Relaxed surfaces of Ba2AlNbO6 (Fm-3m)

Miller indices refer to the conventional cell with roughly a = 8.0 Å. A slab's termination, or an adsorbate's site, needn't be the most stable one. Unless it was free, the lattice is the bulk crystal's, which may come from another functional.

A (110) slab (8 Al, 16 Ba, 8 Nb and 48 O atoms), relaxed in r2SCAN:
80
Lattice="7.9758 0 0 0 11.2795 0 0 0 27.1069" pbc="T T F"
O 0.031 1.405 7.97
O 0.031 4.226 7.972
O 7.928 7.045 7.97
O 7.928 9.866 7.972
Ba 6.074 0.149 9.127
Nb 0.273 2.815 9.055
O 2.262 2.814 9.108
O 5.592 2.816 9.054
Ba 6.075 5.482 9.135
Ba 1.885 5.789 9.127
O 2.367 8.456 9.054
O 5.697 8.453 9.108
Nb 7.686 8.455 9.055
Ba 1.884 11.122 9.135
Al 3.966 2.815 9.676
Al 3.993 8.455 9.676
O 0.012 1.387 10.71
O 3.937 1.367 10.684
O 0.018 4.244 10.711
O 3.933 4.265 10.682
O 4.022 7.007 10.684
O 7.947 7.026 10.71
O 4.026 9.905 10.682
O 7.941 9.884 10.711
Al 7.97 5.635 12.017
Al 7.965 11.275 12.017
O 5.987 0.014 12.117
Ba 1.929 2.816 12.135
Ba 6.066 2.814 12.061
O 5.988 5.616 12.11
O 1.972 5.654 12.117
Ba 1.893 8.454 12.061
Ba 6.03 8.456 12.135
O 1.971 11.256 12.11
Nb 3.973 5.635 12.17
Nb 3.986 11.275 12.17
O 3.975 1.42 13.527
O 7.971 1.388 13.527
O 3.983 4.208 13.525
O 7.97 4.24 13.529
O 7.963 7.028 13.527
O 3.984 7.06 13.527
O 3.976 9.848 13.525
O 7.964 9.879 13.529
O 2 2.832 14.944
O 5.96 2.794 14.937
Nb 7.961 2.813 14.883
Ba 5.917 5.632 14.919
O 1.999 8.434 14.937
O 5.959 8.472 14.944
Nb 7.974 8.453 14.883
Ba 2.042 11.271 14.919
Al 3.982 2.813 15.037
Ba 2.078 5.634 14.993
Al 3.977 8.452 15.037
Ba 5.881 11.274 14.993
O 3.959 1.422 16.344
O 4.006 4.204 16.343
O 4 7.061 16.344
O 3.953 9.843 16.343
O 0.034 1.441 16.369
O 7.921 4.183 16.371
O 7.925 7.081 16.369
O 0.038 9.823 16.371
Al 7.954 5.632 17.378
Al 0.005 11.272 17.378
Ba 5.873 2.659 17.927
Ba 2.087 2.966 17.918
O 6.25 5.634 17.946
Ba 2.086 8.299 17.927
Ba 5.872 8.605 17.918
O 1.709 11.274 17.946
O 1.605 5.632 18
Nb 4.26 5.633 17.999
Nb 3.699 11.272 17.999
O 6.354 11.271 18
O 3.941 1.403 19.083
O 4.019 4.221 19.082
O 4.018 7.043 19.083
O 3.94 9.861 19.082

A (110) slab (4 Al, 8 Ba, 4 Nb and 24 O atoms), relaxed in r2SCAN with the first 20 atoms held:
40
Lattice="5.6397 0 0 0 7.9758 0 0 0 25.6832" pbc="T T F"
O 1.396 0 10.747
O 4.243 0 10.747
O 1.424 3.988 10.72
O 4.216 3.988 10.72
Al 0 0 12.143
O 0 1.975 12.143
Ba 2.82 1.994 12.143
Nb 0 3.988 12.143
O 0 6.001 12.143
Ba 2.82 5.982 12.143
O 1.396 0 13.54
O 4.243 0 13.54
O 1.424 3.988 13.567
O 4.216 3.988 13.567
Nb 2.82 0 14.963
Ba 0 1.994 14.963
O 2.82 2.013 14.963
Al 2.82 3.988 14.963
Ba 0 5.982 14.963
O 2.82 5.962 14.963
O 2.128 3.988 7.744
O 3.511 3.988 7.744
O 1.398 0 8.018
O 4.241 0 8.018
Ba 0 1.946 8.876
Ba 0 6.03 8.876
Nb 2.82 0 9.173
O 2.82 2.068 9.458
Al 2.82 3.988 9.521
O 2.82 5.908 9.458
O 1.434 0 16.518
O 4.206 0 16.518
O 1.625 3.988 16.57
O 4.014 3.988 16.57
Nb 0 3.988 17.522
Al 0 0 17.668
O 0 2.026 17.733
O 0 5.95 17.733
Ba 2.82 1.897 17.952
Ba 2.82 6.078 17.952

A (211) slab (7 Al, 14 Ba, 7 Nb and 42 O atoms), relaxed in r2SCAN:
70
Lattice="5.6397 0 0 0 13.8145 0 0 0 27.2122" pbc="T T F"
O 2.741 10.737 7.478
O 2.745 3.848 7.647
Ba 2.74 1.55 8.191
Ba 2.74 8.151 8.539
O 5.56 1.364 8.782
O 5.56 8.203 8.861
Al 2.739 4.789 9.035
Nb 2.741 11.722 8.971
O 1.248 12.743 9.425
O 4.233 12.744 9.426
O 1.372 5.844 9.488
O 4.106 5.846 9.489
Al 5.56 0.212 10.115
Ba 5.558 3.466 10.173
O 2.738 3.527 10.343
Nb 5.559 6.981 10.288
O 2.74 10.354 10.274
Ba 5.56 10.37 10.427
O 1.333 1.155 11.131
O 4.145 1.155 11.131
O 1.372 8.12 11.173
O 4.108 8.12 11.173
Nb 2.739 2.3 11.917
O 5.559 5.774 11.997
Al 2.74 9.142 12.026
O 5.56 12.64 11.987
Ba 2.739 5.791 12.061
Ba 2.74 12.746 12.051
O 1.317 3.465 12.767
O 4.162 3.465 12.766
O 1.362 10.354 12.754
O 4.118 10.354 12.755
O 2.739 1.134 13.6
Ba 5.559 1.191 13.569
Al 5.559 4.605 13.606
Ba 5.559 8.018 13.644
O 2.739 8.076 13.612
Nb 5.559 11.512 13.606
O 1.317 5.745 14.445
O 4.162 5.745 14.446
O 1.362 12.67 14.458
O 4.118 12.67 14.457
Al 2.74 0.068 15.187
Ba 2.739 3.419 15.151
O 5.559 3.435 15.215
Ba 2.74 10.278 15.162
O 5.56 10.384 15.226
Nb 2.739 6.91 15.295
O 1.372 1.09 16.039
O 4.108 1.089 16.039
O 1.333 8.055 16.081
O 4.145 8.054 16.081
Ba 5.56 12.654 16.786
Nb 5.559 2.229 16.924
O 2.738 5.683 16.869
O 2.74 12.671 16.938
Ba 5.558 5.744 17.04
Al 5.56 8.997 17.097
O 1.372 3.365 17.724
O 4.106 3.364 17.723
O 1.248 10.281 17.787
O 4.233 10.281 17.786
Al 2.739 4.42 18.177
Nb 2.741 11.302 18.241
O 5.56 1.007 18.351
O 5.56 7.846 18.43
Ba 2.74 1.058 18.674
Ba 2.74 7.66 19.021
O 2.745 5.361 19.565
O 2.741 12.287 19.734

A (100) slab (3 Al, 6 Ba, 3 Nb and 18 O atoms), relaxed in r2SCAN:
30
Lattice="5.6397 0 0 0 5.6397 0 0 0 27.8024" pbc="T T F"
O 0 0 7.92
Ba 2.82 0 8.018
Nb 0 0 9.752
O 1.504 1.433 9.819
O 4.136 1.433 9.819
O 1.504 4.206 9.819
O 4.136 4.206 9.819
Al 2.82 2.82 10.107
Ba 0 2.82 11.829
O 0 0 11.895
Ba 2.82 0 11.903
O 2.82 2.82 11.905
Al 0 0 13.901
O 1.401 1.407 13.901
O 4.239 1.407 13.901
Nb 2.82 2.82 13.901
O 1.401 4.233 13.901
O 4.239 4.233 13.901
O 0 0 15.908
Ba 2.82 0 15.899
O 2.82 2.82 15.897
Ba 0 2.82 15.973
Al 2.82 2.82 17.696
O 1.504 1.433 17.984
O 4.136 1.433 17.984
O 1.504 4.206 17.984
O 4.136 4.206 17.984
Nb 0 0 18.05
Ba 2.82 0 19.784
O 0 0 19.883

A (210) slab (12 Al, 24 Ba, 12 Nb and 72 O atoms), relaxed in r2SCAN with the first 60 atoms held:
120
Lattice="9.7683 0 0 -3.2561 14.5618 0 0 0 27.4183" pbc="T T F"
Ba 4.884 0 11.476
O 1.612 3.648 11.467
Ba 6.512 3.64 11.476
Ba -1.628 7.281 11.476
O 3.272 7.274 11.484
Ba 0 10.921 11.476
O 4.868 10.928 11.467
O -3.24 14.555 11.484
O -0.806 4.729 12.35
O 2.45 12.01 12.35
O 2.434 1.074 12.367
O 7.318 1.096 12.385
Nb 3.256 2.912 12.367
O 4.078 4.75 12.367
Al 4.884 6.553 12.367
O 0.806 8.377 12.385
O 5.69 8.355 12.367
Nb 6.512 10.193 12.367
O -2.434 12.031 12.367
Al -1.628 13.834 12.367
Ba 0 2.184 13.259
O 4.9 2.177 13.268
Ba 1.628 5.825 13.259
O 6.496 5.832 13.25
O -1.612 9.458 13.268
Ba 3.256 9.465 13.259
O -0.016 13.113 13.25
Ba 4.884 13.106 13.259
O 4.078 6.913 14.133
O -2.434 14.194 14.133
Al 6.512 1.456 14.151
O 2.434 3.28 14.168
O 7.318 3.259 14.151
Nb 8.14 5.097 14.151
O -0.806 6.934 14.151
Al 0 8.737 14.151
O 0.806 10.54 14.151
O 5.69 10.561 14.168
Nb 1.628 12.377 14.151
O 2.45 14.215 14.151
Ba 3.256 0.728 15.042
O 8.124 0.735 15.034
Ba 4.884 4.369 15.042
O 1.612 8.016 15.034
Ba 6.512 8.009 15.042
Ba -1.628 11.649 15.042
O 0.016 4.361 15.051
O 3.272 11.642 15.051
Nb 0 0 15.934
O 0.822 1.838 15.934
O 5.706 1.817 15.917
Al 1.628 3.64 15.934
O 2.434 5.443 15.934
Nb 3.256 7.281 15.934
O -0.806 9.098 15.917
O 4.078 9.119 15.934
Al 4.884 10.921 15.934
O 5.69 12.724 15.934
O 7.318 5.464 15.951
O 0.806 12.745 15.951
O 5.906 5.446 7.662
O -1.381 13.655 7.884
O 3.777 2.896 8.104
O 7.364 8.058 8.487
O -0.928 11.119 8.749
Nb 6.952 6.185 8.842
O 4.085 0.211 8.923
O 8.999 0.359 8.892
O 2.599 7.586 8.905
Nb -0.041 13.022 8.931
Al 4.771 1.855 9.026
Ba 1.583 1.491 9.129
Al -1.414 9.468 9.11
Ba 3.416 5.037 9.27
O 8.3 5.112 9.596
Ba 6.453 12.538 9.564
O 6.444 1.581 9.654
Ba 4.725 8.823 9.669
O 1.654 12.247 9.695
O -0.027 8.66 9.77
Nb 8.131 0.784 10.425
O 5.77 6.278 10.367
Nb 1.655 7.909 10.442
O 9.042 2.649 10.526
O 0.859 6.04 10.538
O 7.271 9.809 10.526
O 4.054 13.372 10.526
O 4.131 2.512 10.649
O 2.568 9.872 10.558
O -0.862 13.378 10.608
Al 3.092 11.716 10.711
Al -0.016 4.376 10.774
O 3.258 2.894 16.786
O 6.5 10.197 16.769
O 4.903 6.599 16.857
Ba 1.599 10.132 16.937
Ba 3.349 13.802 16.923
O -1.623 13.862 16.882
Ba 8.059 2.865 16.957
Ba 0.093 6.532 16.959
Al 6.415 5.908 17.417
Al -0.127 13.13 17.404
O 9.081 0.291 17.707
O 0.899 3.973 17.667
O 2.582 7.57 17.708
O 4.147 11.255 17.668
O 3.994 0.09 17.895
Nb 4.816 1.946 17.928
O 7.261 7.445 17.863
Nb -1.636 9.338 17.919
O -0.689 11.543 17.922
O 5.88 4.357 18.008
Ba 1.487 1.681 18.547
Ba 3.267 4.969 18.526
Ba 4.807 8.933 18.535
Ba 6.45 12.264 18.529
O 6.434 1.475 18.56
O -0.054 8.767 18.563
O 3.852 2.557 19.378
O 7.122 9.884 19.371
